Relaxed structures from a DFT study of one Ta atom on free-standing monolayer h-BN with a 21.8° tilt boundary of pentagons and heptagons, with B-B bonds

They can include metastable forms and reference structures, such as a clean host or a free molecule. Learned potentials proposed many of the starting structures, and made any amorphous part.

A slab (B48N48Ta, net moment 5 μB), relaxed in r2SCAN+rVV10:
97
Lattice="13.252 0 0 0 19.331 0 0 0 14" pbc="T T F"
N 10.027 9.668 5.126
N 3.402 9.671 5.159
B 10.891 10.776 5.239
B 4.266 8.563 5.266
B 10.891 8.564 5.262
N 5.638 8.955 5.319
N 12.264 8.956 5.308
N 5.636 10.384 5.341
N 12.264 10.386 5.294
B 4.263 10.777 5.302
B 2.006 9.67 5.403
B 8.632 9.67 5.386
N 10.397 12.067 5.449
N 3.775 7.268 5.469
N 10.399 7.275 5.493
B 0.03 7.985 5.525
B 6.656 7.984 5.538
N 1.44 8.303 5.533
N 8.065 8.307 5.548
N 8.064 11.033 5.533
B 0.028 11.356 5.53
B 6.653 11.355 5.55
N 3.77 12.064 5.542
B 2.349 7.141 5.609
B 8.974 7.147 5.641
N 1.437 11.032 5.563
B 8.972 12.196 5.603
B 4.751 6.255 5.735
N 6.163 6.604 5.719
N 12.788 6.606 5.71
B 2.345 12.194 5.676
N 12.787 12.737 5.704
B 11.373 13.079 5.712
B 11.376 6.264 5.754
N 6.156 12.73 5.752
B 4.743 13.077 5.808
B 0.469 5.526 5.928
N 1.881 5.799 5.865
N 8.505 5.81 5.923
N 8.5 13.533 5.874
N 4.271 4.933 6.035
B 7.093 5.53 5.971
N 1.876 13.531 5.958
B 0.465 13.811 5.97
B 7.088 13.808 5.966
N 10.89 14.398 6.004
B 2.836 4.728 6.088
N 10.894 4.948 6.077
N 4.262 14.391 6.14
B 9.455 14.602 6.086
N 0 4.18 6.204
B 9.459 4.745 6.162
B 2.827 14.599 6.223
N 13.249 15.161 6.238
B 11.838 15.46 6.241
B 5.219 3.869 6.294
B 11.846 3.887 6.301
N 6.626 4.187 6.26
N 6.62 15.148 6.264
N 2.358 3.412 6.415
B 5.213 15.459 6.363
N 8.976 15.911 6.443
B 0.941 3.123 6.468
N 8.982 3.438 6.529
B 7.557 16.202 6.531
N 11.361 16.795 6.502
N 4.757 2.528 6.587
N 11.379 2.553 6.625
B 7.559 3.138 6.569
N 2.348 15.902 6.608
B 0.929 16.199 6.6
B 3.326 2.385 6.722
N 4.756 16.793 6.677
B 9.949 16.928 6.731
B 12.286 17.902 6.74
B 5.669 1.394 6.816
B 12.299 1.436 6.796
N 0.456 1.776 6.788
B 9.954 2.421 6.83
B 5.671 17.931 6.844
N 7.081 1.788 6.876
B 3.331 16.931 6.916
N 0.431 17.562 6.893
N 7.083 17.55 6.852
N 5.129 -0.001 6.98
N 11.758 0.013 6.999
B 10.294 0.005 7.245
B 1.44 0.82 7.213
B 8.073 0.833 7.228
N 2.842 1.153 7.194
N 9.479 18.154 7.246
B 8.075 18.503 7.2
B 3.688 19.316 7.238
N 9.478 1.185 7.309
N 2.887 18.151 7.432
B 1.452 18.483 7.526
Ta 13.028 18.723 8.874

A slab (B48N48Ta, net moment 5 μB), relaxed in r2SCAN+rVV10:
97
Lattice="13.252 0 0 0 19.331 0 0 0 14" pbc="T T F"
N 10.027 9.66 5.127
B 10.891 8.552 5.236
N 3.403 9.657 5.159
B 4.263 8.55 5.299
N 5.636 8.944 5.339
N 12.264 8.941 5.292
N 5.638 10.372 5.321
N 12.264 10.371 5.312
B 4.266 10.765 5.269
B 10.891 10.764 5.267
N 10.397 7.259 5.441
B 2.006 9.657 5.403
B 8.632 9.657 5.387
N 3.77 7.263 5.535
B 0.029 7.97 5.525
B 6.654 7.972 5.545
N 8.064 8.293 5.529
N 1.44 11.024 5.537
B 0.03 11.342 5.53
B 6.656 11.343 5.542
N 3.776 12.059 5.475
N 10.4 12.052 5.502
B 8.972 7.131 5.596
N 1.437 8.294 5.559
N 8.065 11.02 5.552
B 2.349 12.186 5.616
B 8.974 12.18 5.649
B 11.373 6.248 5.703
N 6.157 6.596 5.744
N 12.787 6.59 5.696
B 2.345 7.132 5.67
N 6.163 12.722 5.726
N 12.789 12.721 5.719
B 4.751 13.071 5.743
B 4.744 6.249 5.8
B 11.376 13.062 5.764
N 1.876 5.795 5.95
N 8.501 5.793 5.864
N 1.881 13.528 5.874
N 8.506 13.516 5.932
B 0.469 13.8 5.937
N 10.89 4.928 5.994
B 0.465 5.515 5.962
B 7.089 5.518 5.957
B 7.093 13.796 5.98
N 4.271 14.393 6.044
B 9.455 4.723 6.076
N 4.262 4.935 6.131
N 10.895 14.378 6.087
B 2.836 14.599 6.097
B 11.838 3.866 6.232
N 13.249 4.165 6.23
B 2.827 4.727 6.214
B 9.459 14.581 6.172
N 0.001 15.146 6.214
N 6.62 4.178 6.254
N 6.626 15.139 6.268
B 11.847 15.44 6.31
B 5.22 15.458 6.303
N 8.976 3.415 6.434
B 5.213 3.867 6.354
N 2.358 15.915 6.424
N 11.362 2.531 6.495
B 7.557 3.124 6.522
N 8.982 15.889 6.538
B 0.941 16.203 6.477
B 0.93 3.127 6.593
N 2.348 3.424 6.599
B 7.559 16.189 6.576
N 4.757 16.799 6.594
N 11.38 16.774 6.633
B 12.286 1.425 6.736
B 9.949 2.399 6.723
N 4.756 2.533 6.671
B 3.326 16.942 6.73
B 5.671 1.396 6.84
N 7.083 1.777 6.847
B 9.954 16.907 6.838
N 0.456 17.551 6.795
B 5.669 17.933 6.821
B 12.299 17.891 6.8
N 0.432 1.766 6.888
B 3.331 2.396 6.91
N 7.081 17.54 6.881
N 5.129 19.329 6.981
N 11.758 19.315 7
B 3.688 0.012 7.24
B 8.075 0.825 7.198
N 9.48 1.174 7.242
N 2.842 18.174 7.2
B 1.44 18.508 7.218
B 8.073 18.496 7.231
B 10.295 19.323 7.246
N 9.478 18.143 7.313
N 2.887 1.178 7.429
B 1.452 0.846 7.525
Ta 13.027 0.612 8.873

A slab (B48N48Ta, net moment 1 μB), relaxed in r2SCAN+rVV10:
97
Lattice="13.252 0 0 0 19.331 0 0 0 14" pbc="T T F"
N 3.401 9.667 4.928
N 10.028 9.667 4.91
B 10.891 8.56 5.035
B 10.891 10.773 5.046
B 4.264 8.56 5.054
N 5.636 8.953 5.103
N 12.264 8.952 5.088
N 5.636 10.38 5.11
N 12.264 10.381 5.095
B 4.264 10.773 5.065
B 2.007 9.666 5.186
B 8.634 9.666 5.175
N 3.772 7.271 5.282
N 10.399 7.271 5.259
B 0.029 7.983 5.319
B 6.655 7.984 5.326
N 1.438 8.304 5.335
N 8.065 8.305 5.327
N 1.438 11.027 5.347
N 8.065 11.026 5.338
B 0.029 11.348 5.332
B 6.655 11.347 5.34
N 3.772 12.061 5.303
N 10.399 12.06 5.28
B 2.347 7.144 5.43
B 8.973 7.145 5.413
B 2.347 12.187 5.449
B 8.973 12.186 5.433
B 11.374 6.261 5.534
N 6.159 6.609 5.522
N 12.787 6.606 5.507
N 6.159 12.722 5.544
N 12.787 12.724 5.529
B 4.747 6.263 5.56
B 4.747 13.067 5.585
B 11.374 13.069 5.559
N 1.878 5.808 5.713
N 8.503 5.811 5.696
N 1.878 13.521 5.739
N 8.503 13.518 5.722
B 0.465 5.532 5.76
B 7.092 5.536 5.765
B 0.465 13.797 5.785
B 7.092 13.793 5.79
B 9.458 4.746 5.932
N 4.266 4.948 5.893
N 10.892 4.947 5.855
N 4.266 14.381 5.921
N 10.892 14.382 5.883
N 13.248 4.192 6.046
B 2.83 4.745 5.964
B 2.83 14.585 5.991
B 9.458 14.583 5.959
B 5.219 3.889 6.139
B 11.842 3.883 6.101
N 6.623 4.197 6.063
N 6.623 15.133 6.088
N 13.248 15.137 6.072
B 11.842 15.447 6.126
B 5.219 15.441 6.164
B 7.561 3.145 6.347
N 2.353 3.436 6.331
N 8.978 3.441 6.292
N 8.978 15.889 6.316
N 11.375 2.548 6.402
B 0.923 3.137 6.351
N 2.353 15.894 6.356
B 0.923 16.194 6.374
B 7.561 16.185 6.369
N 11.375 16.782 6.421
N 4.756 2.55 6.456
N 4.756 16.781 6.476
B 5.678 1.409 6.622
B 12.284 1.409 6.596
N 0.433 1.796 6.635
N 7.08 1.795 6.648
B 3.333 2.43 6.634
B 9.952 2.418 6.578
B 9.952 16.914 6.597
B 5.678 17.923 6.633
B 12.284 17.923 6.608
N 5.143 0.001 6.745
N 11.738 0.001 6.739
B 3.333 16.902 6.655
N 0.433 17.536 6.651
N 7.08 17.537 6.662
B 3.715 0.002 6.994
B 10.303 0.002 6.975
B 1.42 0.816 6.965
B 8.075 0.831 6.972
N 9.471 1.178 7.029
N 9.471 18.157 7.039
B 1.42 18.517 6.975
B 8.075 18.503 6.98
N 2.851 1.17 7.076
N 2.851 18.165 7.088
Ta 2.348 0.013 9.09

A slab (B48N48Ta, net moment 1 μB), relaxed in r2SCAN+rVV10:
97
Lattice="13.252 0 0 0 19.331 0 0 0 14" pbc="T T F"
N 10.029 9.671 5.128
N 3.404 9.674 5.159
B 10.893 10.78 5.236
B 4.268 8.566 5.271
B 10.893 8.568 5.269
N 5.64 8.959 5.323
N 12.266 8.96 5.313
N 5.638 10.387 5.34
N 12.266 10.39 5.292
B 4.265 10.781 5.299
B 2.008 9.674 5.403
B 8.634 9.674 5.388
N 10.399 12.072 5.44
N 3.777 7.272 5.477
N 10.401 7.279 5.504
B 0.032 7.989 5.532
B 6.658 7.988 5.544
N 1.442 8.308 5.538
N 8.066 11.038 5.529
B 0.03 11.361 5.525
B 6.655 11.359 5.545
N 3.772 12.068 5.534
B 2.351 7.145 5.617
N 8.067 8.311 5.554
N 1.439 11.037 5.559
B 8.974 12.201 5.596
B 4.753 6.26 5.745
N 6.165 6.609 5.729
N 12.79 6.61 5.72
B 8.976 7.152 5.651
B 2.347 12.199 5.669
N 6.159 12.735 5.743
N 12.789 12.742 5.695
B 11.375 13.084 5.702
B 11.378 6.269 5.766
B 4.745 13.082 5.799
B 0.471 5.531 5.939
N 1.883 5.803 5.876
N 8.507 5.815 5.934
N 1.878 13.536 5.948
N 8.502 13.538 5.864
N 4.273 4.938 6.047
B 7.095 5.535 5.982
B 0.467 13.817 5.96
B 7.09 13.814 5.957
N 10.892 14.403 5.993
B 2.838 4.732 6.099
N 10.896 4.953 6.089
N 4.264 14.396 6.13
B 9.457 14.608 6.075
N 0.002 4.185 6.215
B 9.461 4.75 6.174
B 2.829 14.604 6.213
N -0.001 15.166 6.228
B 11.84 15.465 6.23
B 5.221 3.874 6.305
B 11.848 3.892 6.312
N 6.628 4.192 6.271
N 6.622 15.153 6.254
N 2.36 3.417 6.426
B 5.215 15.464 6.353
N 8.978 15.916 6.433
B 0.943 3.128 6.479
N 8.984 3.442 6.54
B 7.559 16.207 6.522
N 11.363 16.8 6.494
N 4.759 2.533 6.596
N 11.381 2.557 6.634
B 7.561 3.143 6.578
N 2.35 15.907 6.598
B 0.931 16.204 6.591
B 3.328 2.39 6.732
N 4.758 16.798 6.671
B 9.951 16.933 6.723
B 12.288 17.907 6.735
B 5.671 1.398 6.822
B 12.301 1.44 6.801
N 0.458 1.78 6.796
B 9.956 2.424 6.839
N 7.085 17.554 6.847
B 5.672 17.935 6.841
N 7.083 1.792 6.883
B 3.333 16.935 6.909
N 0.433 17.566 6.886
N 5.131 0.002 6.982
N 11.76 0.017 7
B 10.297 0.008 7.246
B 1.442 0.824 7.219
B 8.075 0.835 7.232
N 2.844 1.157 7.202
N 9.482 18.157 7.242
B 8.077 18.506 7.198
B 3.69 19.319 7.241
N 9.48 1.188 7.314
N 2.889 18.153 7.429
B 1.453 18.484 7.525
Ta 13.028 18.718 8.872

A slab (B48N48Ta, net moment 5 μB), relaxed in r2SCAN+rVV10:
97
Lattice="13.252 0 0 0 19.331 0 0 0 14" pbc="T T F"
N 3.4 9.668 5.907
N 10.026 9.669 5.89
B 4.263 8.561 6.042
B 10.89 8.561 6.016
B 4.263 10.775 6.029
B 10.889 10.772 6.035
Ta 0.187 0.042 6.131
N 5.635 8.954 6.087
N 12.264 8.952 6.069
N 5.635 10.383 6.08
N 12.263 10.382 6.083
N 10.398 7.274 6.246
B 2.006 9.667 6.166
B 8.632 9.666 6.159
N 3.771 7.273 6.278
B 0.028 7.982 6.307
B 6.654 7.986 6.313
N 1.438 8.306 6.326
N 8.063 8.307 6.312
N 1.438 11.032 6.317
N 8.062 11.026 6.328
B 0.028 11.35 6.315
B 6.652 11.349 6.315
N 3.771 12.067 6.251
N 10.396 12.057 6.284
B 2.346 7.145 6.425
B 8.973 7.146 6.401
B 2.346 12.193 6.4
B 8.97 12.182 6.438
B 11.373 6.265 6.527
N 6.159 6.611 6.513
N 12.788 6.606 6.498
N 6.157 12.726 6.512
N 12.785 12.725 6.524
B 4.745 13.075 6.531
B 4.747 6.264 6.553
B 11.371 13.061 6.574
N 1.879 5.809 6.709
N 8.502 5.815 6.688
N 1.876 13.533 6.676
N 8.499 13.511 6.744
B 0.467 5.529 6.75
B 7.091 5.537 6.754
B 0.465 13.801 6.754
B 7.088 13.793 6.783
N 4.264 14.395 6.847
B 9.456 4.748 6.925
N 4.268 4.949 6.882
N 10.891 4.955 6.853
N 10.888 14.365 6.933
B 2.83 14.6 6.908
N 0.001 4.184 7.034
N 6.623 4.196 7.047
B 2.834 4.745 6.958
B 9.451 14.569 7.013
B 5.219 3.884 7.122
B 11.835 3.884 7.082
N 6.619 15.134 7.077
N 13.248 15.145 7.055
B 5.215 15.454 7.109
B 11.835 15.425 7.177
B 7.559 3.142 7.327
N 2.359 3.438 7.33
N 8.975 3.442 7.277
N 2.352 15.915 7.257
B 0.939 16.196 7.308
N 4.76 2.547 7.434
N 11.36 2.562 7.356
B 0.943 3.148 7.361
N 8.969 15.868 7.393
B 7.551 16.178 7.401
N 4.754 16.794 7.408
B 12.28 1.406 7.458
B 9.953 2.418 7.545
N 11.362 16.738 7.534
B 5.672 1.407 7.612
N 7.079 1.789 7.624
B 3.337 2.413 7.63
B 3.33 16.933 7.578
N 0.448 17.564 7.642
B 5.669 17.929 7.621
N 0.461 1.791 7.721
B 9.939 16.886 7.696
N 7.073 17.533 7.687
B 12.251 17.887 7.699
N 5.129 0.002 7.761
N 11.746 19.291 7.847
B 3.695 0.005 8.02
B 8.072 0.827 7.951
N 9.471 1.167 7.986
B 8.065 18.498 8.01
B 10.287 19.317 8.013
B 1.461 0.839 8.098
N 2.872 1.179 8.108
N 9.461 18.142 8.11
N 2.861 18.158 8.078
B 1.461 18.513 8.069

A slab (B48N48Ta, net moment 1 μB), relaxed in r2SCAN+rVV10:
97
Lattice="13.252 0 0 0 19.331 0 0 0 14" pbc="T T F"
N 3.402 9.656 5.812
N 10.03 9.66 5.807
B 4.263 8.547 5.928
B 10.89 8.552 5.93
B 4.266 10.761 5.944
B 10.894 10.765 5.936
N 5.635 8.939 5.977
N 12.264 8.943 5.983
N 5.639 10.368 5.987
N 12.266 10.372 5.987
N 3.768 7.255 6.142
N 10.395 7.262 6.145
B 2.006 9.653 6.064
B 8.634 9.658 6.057
Ta 1.954 18.889 6.066
B 0.027 7.968 6.198
B 6.652 7.969 6.193
N 1.437 8.29 6.207
N 8.062 8.295 6.203
N 1.441 11.018 6.22
N 8.069 11.02 6.213
B 0.033 11.342 6.209
B 6.658 11.338 6.211
N 3.777 12.05 6.176
N 10.405 12.057 6.158
B 2.343 7.126 6.287
B 8.969 7.134 6.289
B 2.351 12.176 6.316
B 8.979 12.181 6.304
B 4.742 6.24 6.398
B 11.369 6.249 6.41
N 6.154 6.59 6.373
N 12.783 6.59 6.378
N 6.166 12.714 6.41
N 12.794 12.725 6.394
B 4.754 13.058 6.448
B 11.382 13.069 6.421
B 0.459 5.508 6.606
B 7.084 5.516 6.614
N 1.872 5.787 6.551
N 8.496 5.797 6.561
N 1.883 13.515 6.593
N 8.512 13.517 6.584
B 0.474 13.8 6.632
N 4.258 4.916 6.695
N 10.884 4.935 6.725
B 7.099 13.788 6.65
N 10.905 14.391 6.73
B 2.821 4.713 6.765
B 9.45 4.732 6.797
N 4.273 14.374 6.776
B 2.839 14.573 6.844
B 9.468 14.584 6.812
B 5.208 3.853 6.932
N 6.612 4.172 6.895
N 13.241 4.164 6.886
N 6.631 15.128 6.947
N 0.01 15.155 6.899
B 11.833 3.869 6.962
B 5.225 15.437 7.016
B 11.854 15.46 6.96
N 2.342 3.396 7.092
N 4.741 2.502 7.203
B 0.914 3.096 7.173
B 7.55 3.124 7.192
N 8.968 3.425 7.151
N 2.358 15.88 7.209
N 8.992 15.89 7.172
B 0.946 16.203 7.192
B 7.57 16.179 7.23
B 3.311 2.364 7.306
N 11.364 2.539 7.271
N 4.761 16.775 7.323
N 11.396 16.799 7.265
B 5.668 1.376 7.436
B 9.942 2.407 7.447
N 0.485 17.598 7.438
B 12.29 17.953 7.436
B 12.275 1.409 7.481
N 0.422 1.771 7.541
N 7.07 1.773 7.498
B 3.334 16.905 7.5
B 9.964 16.917 7.456
N 7.088 17.524 7.532
B 5.684 17.907 7.495
N 11.73 0.001 7.61
N 5.143 19.305 7.605
N 2.815 1.089 7.703
B 8.067 0.819 7.847
B 3.699 19.285 7.803
N 9.462 1.171 7.91
N 9.475 18.147 7.917
B 8.076 18.491 7.858
B 10.296 19.328 7.854
B 1.393 0.781 7.989
N 2.85 18.126 8.045
B 1.404 18.517 8.193

A slab (B48N48Ta, net moment 1 μB), relaxed in r2SCAN+rVV10:
97
Lattice="13.252 0 0 0 19.331 0 0 0 14" pbc="T T F"
N 3.397 9.665 5.889
N 10.023 9.665 5.881
Ta 0.673 0 6.029
B 4.259 8.558 6.012
B 10.886 8.559 6.006
B 4.259 10.773 6.011
B 10.886 10.772 6.005
N 5.631 8.951 6.062
N 12.259 8.95 6.053
B 2.001 9.665 6.131
B 8.627 9.665 6.134
N 5.631 10.38 6.061
N 12.259 10.381 6.053
N 3.767 7.265 6.223
N 10.394 7.269 6.227
N 3.767 12.066 6.221
N 10.394 12.062 6.225
B 0.025 7.977 6.268
B 6.648 7.98 6.279
N 1.434 8.299 6.276
N 8.059 8.303 6.285
N 1.434 11.032 6.274
N 8.059 11.028 6.284
B 0.025 11.354 6.266
B 6.648 11.351 6.277
N 12.783 6.596 6.45
B 2.342 7.134 6.357
B 8.968 7.143 6.375
B 2.342 12.197 6.355
B 8.968 12.189 6.372
N 12.783 12.735 6.447
B 4.741 6.25 6.485
B 11.37 6.257 6.489
N 6.154 6.602 6.462
N 6.154 12.729 6.459
B 4.741 13.081 6.483
B 11.37 13.075 6.486
N 1.872 5.79 6.61
N 1.872 13.541 6.608
N 8.498 13.524 6.649
B 0.463 5.515 6.668
B 7.085 5.527 6.705
N 8.498 5.807 6.653
B 0.463 13.816 6.665
B 7.085 13.804 6.701
B 2.826 4.718 6.839
N 4.26 4.929 6.784
N 10.889 4.94 6.81
N 4.26 14.402 6.782
N 10.889 14.391 6.805
B 2.826 14.613 6.836
N 13.247 4.162 6.937
B 9.451 4.742 6.891
B 9.451 14.589 6.887
N 13.247 15.17 6.935
B 5.21 3.864 7.032
B 11.837 3.875 7.038
N 6.616 4.185 6.987
N 6.616 15.146 6.983
B 5.21 15.468 7.029
B 11.837 15.456 7.035
B 0.937 3.108 7.202
N 2.347 3.401 7.17
N 2.347 15.93 7.168
N 8.971 15.894 7.248
B 0.937 16.223 7.2
N 4.75 2.526 7.328
B 7.549 3.136 7.288
N 8.971 3.438 7.252
B 7.549 16.195 7.285
N 4.75 16.805 7.327
N 11.365 2.548 7.369
N 11.365 16.783 7.365
B 5.662 1.394 7.543
B 12.259 1.409 7.542
N 0.444 1.734 7.513
B 3.323 2.377 7.508
B 9.938 2.418 7.548
B 9.938 16.914 7.544
B 3.323 16.954 7.507
N 0.444 17.596 7.513
B 5.662 17.937 7.542
B 12.259 17.922 7.541
N 7.071 1.788 7.59
N 7.071 17.543 7.587
N 5.126 0 7.699
N 11.724 0 7.715
B 10.275 0 7.94
B 8.057 0.829 7.933
B 8.057 18.501 7.931
B 3.683 0 7.966
N 2.857 1.172 8.036
N 9.458 1.178 7.997
N 2.857 18.158 8.036
N 9.458 18.153 7.995
B 1.429 0.795 8.118
B 1.429 18.535 8.119

A slab (B48N48Ta, net moment 3 μB), relaxed in r2SCAN+rVV10:
97
Lattice="13.252 0 0 0 19.331 0 0 0 14" pbc="T T F"
N 3.403 9.692 5.138
N 10.022 9.703 5.05
B 10.883 8.59 5.163
N 12.261 8.975 5.236
B 10.892 10.799 5.243
B 4.259 8.58 5.265
N 5.632 8.972 5.314
N 5.644 10.402 5.325
N 12.267 10.405 5.288
B 4.271 10.796 5.282
N 10.382 7.305 5.401
B 2.012 9.686 5.418
B 8.635 9.692 5.366
N 3.76 7.293 5.505
B 0.022 8.014 5.529
B 6.646 8.001 5.526
N 8.056 8.331 5.51
B 8.958 7.17 5.583
N 1.433 8.332 5.571
N 1.448 11.037 5.616
N 8.073 11.044 5.603
B 0.036 11.347 5.617
B 6.664 11.361 5.6
N 3.786 12.08 5.556
N 10.407 12.069 5.574
N 6.141 6.624 5.722
B 2.338 7.171 5.679
B 4.729 6.276 5.776
B 11.355 6.322 5.757
N 12.774 6.65 5.755
B 2.364 12.189 5.755
B 8.985 12.194 5.768
N 6.179 12.733 5.844
N 8.477 5.841 5.889
N 12.801 12.697 5.939
B 4.768 13.075 5.88
B 7.065 5.546 5.959
N 1.866 5.847 6.007
B 11.384 13.024 5.988
N 4.243 4.96 6.116
N 10.861 5.039 6.149
B 0.453 5.592 6.086
N 6.588 4.2 6.249
B 2.812 4.769 6.244
B 9.427 4.795 6.183
N 1.904 13.492 6.162
N 8.522 13.504 6.171
B 7.111 13.788 6.177
B 5.181 3.881 6.341
B 0.491 13.725 6.322
N 4.297 14.375 6.271
B 2.868 14.546 6.437
B 7.524 3.152 6.544
N 8.937 3.49 6.548
B 11.811 4.033 6.525
N 13.231 4.285 6.485
N 10.903 14.274 6.494
N 6.655 15.128 6.494
B 5.248 15.44 6.537
N 2.332 3.469 6.645
B 9.473 14.534 6.554
N 4.712 2.536 6.652
B 5.64 1.401 6.831
N 7.05 1.788 6.824
B 3.279 2.392 6.838
B 0.915 3.227 6.812
N 4.785 16.775 6.849
B 9.903 2.51 6.946
N 11.32 2.762 6.934
N 0.03 14.982 6.875
N 2.407 15.811 6.938
B 7.59 16.165 6.861
B 11.853 15.214 7.004
N 9.006 15.839 6.983
B 5.698 17.928 6.983
N 5.12 19.328 7.029
B 3.368 16.887 7.125
N 7.117 17.535 7.077
B 8.05 0.838 7.189
N 2.793 1.119 7.231
B 1.007 15.998 7.217
N 9.419 1.234 7.315
B 12.222 1.711 7.289
N 0.417 1.919 7.254
B 3.674 19.313 7.279
B 8.125 18.508 7.351
B 1.38 0.834 7.474
B 9.979 16.816 7.458
B 10.286 0.12 7.592
N 11.364 16.399 7.649
N 2.904 18.139 7.562
N 9.538 18.178 7.607
N 11.691 0.435 7.71
N 0.531 17.24 7.834
B 1.507 18.409 7.829
B 12.362 17.219 8.232
Ta 13.02 19.036 8.95

A slab (B48N48Ta, net moment 3 μB), relaxed in r2SCAN+rVV10:
97
Lattice="13.252 0 0 0 19.331 0 0 0 14" pbc="T T F"
Ta 13.019 19.052 5.053
B 12.362 17.228 5.751
N 0.532 17.246 6.15
B 1.507 18.415 6.168
N 11.691 0.439 6.299
N 11.364 16.403 6.328
B 10.286 0.124 6.415
N 2.903 18.144 6.436
N 9.538 18.183 6.391
B 1.38 0.838 6.532
B 9.98 16.819 6.526
B 8.126 18.51 6.649
N 9.419 1.237 6.697
B 12.222 1.714 6.725
B 3.674 19.316 6.724
B 8.05 0.84 6.821
N 2.793 1.122 6.777
N 0.417 1.922 6.758
B 1.007 15.997 6.754
B 3.368 16.887 6.858
N 7.117 17.536 6.915
B 11.853 15.211 6.961
N 2.408 15.808 7.032
N 9.006 15.838 6.993
B 5.698 17.928 7.009
N 5.12 19.329 6.973
B 9.903 2.511 7.072
N 11.32 2.764 7.084
N 0.03 14.978 7.087
B 7.59 16.164 7.118
N 4.785 16.774 7.133
B 5.64 1.401 7.179
N 7.05 1.788 7.189
B 3.279 2.392 7.177
B 0.915 3.228 7.206
N 4.712 2.535 7.364
N 2.333 3.469 7.374
B 9.473 14.53 7.412
B 5.248 15.437 7.436
B 7.524 3.151 7.476
N 8.937 3.489 7.474
B 11.811 4.033 7.498
N 13.231 4.284 7.538
N 10.903 14.269 7.465
B 2.869 14.541 7.528
N 6.655 15.125 7.479
B 0.492 13.72 7.638
B 5.181 3.88 7.68
N 4.297 14.37 7.695
N 6.588 4.199 7.772
B 2.812 4.768 7.778
B 9.428 4.793 7.843
N 1.904 13.487 7.8
N 8.522 13.5 7.796
B 7.111 13.785 7.794
N 4.243 4.959 7.907
N 10.861 5.037 7.878
B 0.453 5.59 7.938
N 1.867 5.846 8.016
N 12.801 12.691 8.022
B 11.384 13.019 7.973
B 7.065 5.545 8.065
N 8.477 5.839 8.136
N 6.18 12.73 8.13
B 4.768 13.072 8.091
B 4.729 6.275 8.246
B 2.364 12.186 8.217
B 8.985 12.191 8.203
B 11.355 6.321 8.269
N 6.141 6.623 8.299
N 12.774 6.648 8.268
B 2.338 7.17 8.339
B 8.958 7.17 8.439
N 1.433 8.332 8.438
N 1.448 11.035 8.365
N 8.074 11.043 8.381
B 0.036 11.345 8.358
B 6.664 11.361 8.383
N 3.786 12.079 8.42
N 10.407 12.066 8.393
N 3.76 7.293 8.515
B 0.022 8.015 8.483
B 6.646 8.001 8.488
N 8.056 8.331 8.503
N 10.383 7.305 8.622
B 2.012 9.687 8.58
B 8.635 9.693 8.632
B 4.259 8.582 8.745
N 5.632 8.973 8.694
N 5.644 10.403 8.669
N 12.267 10.406 8.696
B 4.271 10.798 8.707
B 10.893 10.8 8.738
B 10.884 8.593 8.847
N 12.261 8.977 8.768
N 3.403 9.695 8.863
N 10.023 9.707 8.947

A slab (B48N48Ta, net moment 1 μB), relaxed in r2SCAN+rVV10:
97
Lattice="13.252 0 0 0 19.331 0 0 0 14" pbc="T T F"
N 3.404 9.668 5.811
N 10.032 9.663 5.807
B 4.269 8.563 5.942
B 10.897 8.558 5.935
B 4.265 10.777 5.928
B 10.893 10.771 5.93
N 5.642 8.956 5.986
N 12.269 8.951 5.985
N 5.638 10.384 5.977
N 12.266 10.381 5.982
Ta 1.957 0.435 6.067
B 2.009 9.67 6.063
B 8.636 9.666 6.057
N 3.771 12.068 6.142
N 10.398 12.061 6.147
N 3.779 7.274 6.173
N 10.408 7.266 6.155
B 0.035 7.981 6.206
B 6.661 7.986 6.209
N 1.444 8.305 6.218
N 8.071 8.303 6.211
N 1.44 11.033 6.207
N 8.064 11.028 6.203
B 0.03 11.355 6.198
B 6.655 11.354 6.193
B 2.354 7.147 6.313
B 8.982 7.142 6.301
B 2.345 12.198 6.287
B 8.972 12.19 6.29
B 4.756 6.265 6.446
B 11.385 6.254 6.417
N 6.168 6.609 6.408
N 12.797 6.598 6.39
N 6.157 12.733 6.374
N 12.786 12.733 6.379
B 4.745 13.083 6.398
B 11.372 13.074 6.411
B 0.477 5.523 6.628
B 7.101 5.535 6.647
N 1.886 5.808 6.589
N 8.515 5.806 6.581
N 1.874 13.537 6.551
N 8.498 13.526 6.562
B 0.462 13.816 6.607
B 7.087 13.807 6.615
N 10.908 4.932 6.727
N 4.261 14.407 6.695
N 10.887 14.389 6.726
B 2.841 4.749 6.84
B 9.47 4.739 6.809
N 4.276 4.949 6.772
B 2.824 14.61 6.765
B 9.452 14.591 6.798
N 0.013 4.167 6.895
N 6.633 4.195 6.944
N 6.615 15.152 6.896
N 13.244 15.159 6.886
B 5.21 15.47 6.933
B 5.227 3.886 7.012
B 11.857 3.863 6.956
B 11.836 15.454 6.962
N 2.344 15.928 7.093
B 0.948 3.119 7.189
B 7.573 3.145 7.227
N 2.361 3.443 7.205
N 8.995 3.433 7.169
N 8.97 15.898 7.151
B 0.916 16.227 7.174
B 7.552 16.2 7.192
N 4.743 16.821 7.204
N 4.764 2.548 7.321
N 11.399 2.524 7.263
N 11.366 16.784 7.271
B 3.313 16.96 7.307
B 12.293 1.37 7.434
N 0.488 1.725 7.435
B 9.944 16.916 7.448
B 5.671 17.948 7.437
B 5.687 1.416 7.494
N 7.091 1.799 7.531
B 3.337 2.418 7.498
B 9.967 2.406 7.454
N 0.424 17.552 7.541
N 7.072 17.55 7.499
B 12.278 17.915 7.481
N 5.145 0.018 7.605
N 11.733 19.323 7.609
N 2.817 18.235 7.705
B 3.702 0.038 7.804
B 8.069 18.505 7.847
B 8.079 0.833 7.857
N 9.478 1.176 7.916
N 9.464 18.153 7.91
B 10.298 19.326 7.853
N 2.853 1.198 8.045
B 1.395 18.543 7.99
B 1.406 0.806 8.193
